Relaxed surfaces of Y2CrO6 (C2/c)

Miller indices refer to the conventional cell with roughly a = 13.3 Å, b = 4.2 Å, c = 8.1 Å, beta = 107.6°. A slab's termination, or an adsorbate's site, needn't be the most stable one. Unless it was free, the lattice is the bulk crystal's, which may come from another functional.

A (310) slab (6 Cr, 36 O and 12 Y atoms), relaxed in r2SCAN with the first 20 atoms held:
54
Lattice="8.1079 0 0 2.1096 9.0387 0 0 0 24.2692" pbc="T T F"
O 8.203 8.65 10.595
O 2.015 3.48 10.662
O 2.08 6.827 11.207
O 4.759 2.251 11.327
O 7.403 2.263 11.315
O 6.134 7.013 11.389
O 6.069 4.554 11.708
Cr 6.081 2.959 12.005
Y 4.094 6.143 12.025
Y 8.148 6.214 12.094
Y 4.014 0.041 12.245
Y 10.177 9.009 12.176
Cr 2.027 3.225 12.264
O 2.039 1.63 12.561
O 3.349 3.934 12.942
O 4.084 8.21 12.881
O 8.813 3.921 12.955
O 8.138 8.396 13.062
O 6.093 2.704 13.607
O 2.015 6.572 13.674
O 2.272 0.923 7.632
O 2.07 3.939 8.274
O 9.42 7.973 8.291
O 6.823 7.8 8.412
O 5.788 1.214 8.455
O 6.137 3.86 8.657
Cr 8.094 8.704 8.93
Cr 2.054 0.219 9.041
O 4.076 7.596 8.969
Y 4.061 3.048 9.104
Y 8.226 3.214 9.15
Y 2.141 5.99 9.182
Y 6.059 5.925 9.381
O 0.686 0.862 9.751
O 8.175 5.324 9.947
O 3.302 0.728 10.013
O 4.058 5.12 9.976
O 4.807 5.465 14.229
O 8.043 0.853 14.322
O 4.052 1.053 14.292
O 7.416 5.305 14.544
Y 2.05 0.255 14.892
Y 5.969 0.185 15.093
Y 7.992 2.959 15.127
Y 4.05 3.131 15.172
Cr 6.041 5.952 15.231
Cr 2.128 6.514 15.339
O 6.143 7.612 15.318
O 1.975 2.321 15.608
O 2.332 4.965 15.811
O 3.398 7.417 15.856
O 6.041 2.233 15.994
O 8.91 7.242 15.982
O 5.778 5.23 16.624

A (310) slab (6 Cr, 36 O and 12 Y atoms), relaxed in r2SCAN with the first 20 atoms held:
54
Lattice="8.1079 0 0 2.1096 9.0387 0 0 0 24.2692" pbc="T T F"
O 2.015 3.48 9.418
O 8.203 8.65 9.352
O 2.08 6.827 9.964
O 4.759 2.251 10.083
O 7.403 2.263 10.071
O 6.134 7.013 10.145
O 6.069 4.554 10.464
Cr 6.081 2.959 10.762
Y 4.094 6.143 10.781
Y 8.148 6.214 10.85
Y 10.177 9.009 10.932
Y 4.014 0.041 11.001
Cr 2.027 3.225 11.02
O 2.039 1.63 11.318
O 4.084 8.21 11.637
O 3.349 3.934 11.698
O 8.813 3.921 11.711
O 8.138 8.396 11.818
O 6.093 2.704 12.364
O 2.015 6.572 12.43
O 2.215 0.914 6.399
O 2.075 3.929 7.033
O 9.429 7.968 7.053
O 5.792 1.203 7.204
O 6.832 7.787 7.167
O 6.142 3.851 7.419
O 4.084 7.589 7.742
Cr 8.098 8.696 7.685
Cr 2.044 0.212 7.813
Y 4.068 3.044 7.861
Y 8.232 3.204 7.908
Y 2.142 5.982 7.94
Y 6.062 5.916 8.139
O 0.686 0.845 8.549
O 4.059 5.112 8.735
O 8.175 5.317 8.704
O 3.31 0.735 8.755
O 4.048 1.073 13.045
O 4.8 5.453 13.019
O 8.04 0.868 13.078
O 7.424 5.337 13.238
Y 2.046 0.269 13.641
Y 5.966 0.202 13.842
Y 7.984 2.979 13.874
Y 4.039 3.139 13.922
Cr 6.063 5.972 13.967
O 6.135 7.633 14.041
Cr 2.121 6.527 14.097
O 1.968 2.333 14.366
O 2.32 4.981 14.578
O 3.388 7.436 14.613
O 6.032 2.254 14.75
O 8.9 7.255 14.729
O 5.883 5.27 15.38

A (310) slab with H added as an adsorbate (6 Cr, 1 H, 36 O and 12 Y atoms, net moment 1 μB), relaxed in r2SCAN with the first 17 atoms held:
55
Lattice="8.1079 0 0 2.1096 9.0387 0 0 0 24.2692" pbc="T T F"
O 2.215 0.914 6.395
O 2.075 3.929 7.028
O 9.429 7.968 7.049
O 5.792 1.203 7.2
O 6.832 7.787 7.162
O 6.142 3.851 7.415
O 4.084 7.589 7.737
Cr 8.098 8.696 7.68
Cr 2.044 0.212 7.808
Y 4.068 3.044 7.857
Y 8.232 3.204 7.903
Y 2.142 5.982 7.936
Y 6.062 5.916 8.134
O 0.686 0.845 8.544
O 4.059 5.112 8.73
O 8.175 5.317 8.699
O 3.31 0.735 8.75
O 8.191 8.684 9.33
O 2.023 3.277 9.387
O 7.413 2.194 10.102
O 4.774 2.255 10.064
O 2.1 6.786 10.058
O 6.122 6.918 10.18
O 6.141 4.518 10.49
Cr 6.101 2.922 10.765
Y 2.093 8.947 10.832
Y 6.14 9.024 10.818
Y 4.074 6.012 10.939
Y 8.185 6.121 10.891
Cr 1.993 3.126 11.031
O 1.926 1.47 11.297
O 4.128 8.11 11.602
O 8.754 3.93 11.715
O 3.348 3.881 11.751
O 8.135 8.236 11.772
O 6.069 2.685 12.392
O 2.103 6.444 12.669
O 4.102 0.985 13.013
O 7.995 0.765 13.07
O 4.85 5.376 13.164
O 7.466 5.269 13.428
Y 2.073 0.194 13.518
Y 5.968 0.01 13.741
Y 8.088 2.937 13.663
Y 3.94 3.144 13.772
Cr 6.103 5.909 14.128
O 1.967 2.313 14.226
O 6.19 7.569 14.152
Cr 2.216 6.489 14.309
O 3.464 7.472 14.745
O 2.472 4.959 14.836
O 6.049 2.215 14.884
O 8.964 7.222 14.89
O 5.907 5.247 15.558
H 6.078 2.344 15.838

A (310) slab with H added as an adsorbate (6 Cr, 1 H, 36 O and 12 Y atoms, net moment 1 μB), relaxed in r2SCAN with the first 17 atoms held:
55
Lattice="8.1079 0 0 2.1096 9.0387 0 0 0 24.2692" pbc="T T F"
O 2.215 0.914 6.395
O 2.075 3.929 7.028
O 9.429 7.968 7.049
O 5.792 1.203 7.2
O 6.832 7.787 7.162
O 6.142 3.851 7.415
O 4.084 7.589 7.737
Cr 8.098 8.696 7.68
Cr 2.044 0.212 7.808
Y 4.068 3.044 7.857
Y 8.232 3.204 7.903
Y 2.142 5.982 7.936
Y 6.062 5.916 8.134
O 0.686 0.845 8.544
O 4.059 5.112 8.73
O 8.175 5.317 8.699
O 3.31 0.735 8.75
O 8.195 8.689 9.331
O 2.015 3.391 9.465
O 7.432 2.226 10.016
O 4.766 2.279 10.001
O 2.092 6.769 10.078
O 6.12 6.932 10.173
O 6.146 4.557 10.469
Cr 6.112 2.947 10.684
Y 10.162 8.932 10.832
Y 6.177 9.026 10.811
Y 8.164 6.126 10.919
Y 4.074 6.036 10.956
Cr 1.993 3.143 11.074
O 1.929 1.526 11.3
O 4.12 8.146 11.558
O 8.762 3.876 11.733
O 3.342 3.839 11.775
O 8.147 8.225 11.766
O 6.094 2.681 12.287
O 2.145 6.389 12.724
O 4.073 0.969 12.93
O 8.006 0.73 13.029
O 4.858 5.347 13.192
O 7.505 5.311 13.318
Y 2.063 0.193 13.523
Y 5.946 0.102 13.77
Y 7.955 2.837 13.788
Y 4.046 3.032 13.87
Cr 6.154 5.922 14.071
O 6.195 7.585 14.092
O 1.951 2.261 14.253
Cr 2.337 6.423 14.366
O 6.018 2.141 14.69
O 3.486 7.497 14.838
O 2.623 4.9 14.88
O 8.933 7.255 15.02
O 6.114 5.308 15.534
H 8.424 6.719 15.64

A (310) slab with H added as an adsorbate (6 Cr, 1 H, 36 O and 12 Y atoms, net moment 1 μB), relaxed in r2SCAN with the first 17 atoms held:
55
Lattice="8.1079 0 0 2.1096 9.0387 0 0 0 24.2692" pbc="T T F"
O 2.215 0.914 6.395
O 2.075 3.929 7.028
O 9.429 7.968 7.049
O 5.792 1.203 7.2
O 6.832 7.787 7.162
O 6.142 3.851 7.415
O 4.084 7.589 7.737
Cr 8.098 8.696 7.68
Cr 2.044 0.212 7.808
Y 4.068 3.044 7.857
Y 8.232 3.204 7.903
Y 2.142 5.982 7.936
Y 6.062 5.916 8.134
O 0.686 0.845 8.544
O 4.059 5.112 8.73
O 8.175 5.317 8.699
O 3.31 0.735 8.75
O 8.193 8.678 9.332
O 1.981 3.307 9.421
O 2.105 6.789 10.046
O 7.42 2.195 10.115
O 4.778 2.254 10.068
O 6.122 6.914 10.163
O 6.141 4.512 10.498
Cr 6.104 2.917 10.775
Y 8.2 6.134 10.843
Y 6.144 9.019 10.821
Y 4.081 6.002 10.945
Y 2.094 8.943 10.858
Cr 1.933 3.151 11.066
O 1.866 1.495 11.333
O 4.137 8.111 11.592
O 3.317 3.87 11.766
O 8.712 3.983 11.787
O 8.121 8.206 11.772
O 6.065 2.667 12.397
O 2.095 6.44 12.645
O 4.097 0.936 13.004
O 7.986 0.696 13.098
O 4.932 5.344 13.098
Y 2.078 0.154 13.535
Y 8.091 2.87 13.706
Y 3.939 3.121 13.785
Y 8.061 8.985 13.764
O 7.425 5.068 13.926
O 1.98 2.258 14.256
Cr 6.008 5.837 14.281
Cr 2.227 6.45 14.286
O 6.226 7.493 14.256
O 3.493 7.407 14.72
O 2.491 4.912 14.778
O 6.025 2.152 14.892
O 8.997 7.189 14.903
O 5.46 5.251 15.652
H 6.037 2.271 15.848

A (310) slab (6 Cr, 36 O and 12 Y atoms), relaxed in r2SCAN with the first 17 atoms held:
54
Lattice="8.1079 0 0 2.1096 9.0387 0 0 0 24.2692" pbc="T T F"
O 2.215 0.914 6.395
O 2.075 3.929 7.028
O 9.429 7.968 7.049
O 5.792 1.203 7.2
O 6.832 7.787 7.162
O 6.142 3.851 7.415
O 4.084 7.589 7.737
Cr 8.098 8.696 7.68
Cr 2.044 0.212 7.808
Y 4.068 3.044 7.857
Y 8.232 3.204 7.903
Y 2.142 5.982 7.936
Y 6.062 5.916 8.134
O 0.686 0.845 8.544
O 4.059 5.112 8.73
O 8.175 5.317 8.699
O 3.31 0.735 8.75
O 8.19 8.693 9.329
O 2.013 3.411 9.471
O 7.437 2.227 10.024
O 4.77 2.279 10.004
O 2.089 6.785 10.047
O 6.12 6.93 10.184
O 6.15 4.548 10.447
Cr 6.114 2.947 10.687
Y 10.15 8.93 10.847
Y 6.184 9.023 10.825
Y 8.174 6.138 10.939
Y 4.065 6.057 10.96
Cr 1.994 3.14 11.069
O 1.944 1.539 11.302
O 4.112 8.166 11.553
O 8.776 3.861 11.732
O 3.34 3.81 11.757
O 8.143 8.235 11.766
O 6.096 2.696 12.286
O 2.123 6.388 12.613
O 4.073 0.969 12.939
O 8.008 0.755 13.026
O 4.831 5.329 13.13
O 7.462 5.268 13.277
Y 2.061 0.184 13.545
Y 5.958 0.062 13.802
Y 7.955 2.849 13.839
Y 4.055 3.024 13.896
Cr 6.118 5.893 14.039
O 6.168 7.555 14.07
O 1.961 2.259 14.267
Cr 2.21 6.454 14.271
O 6.014 2.124 14.695
O 3.45 7.442 14.717
O 2.459 4.948 14.831
O 8.948 7.182 14.824
O 6.009 5.224 15.468
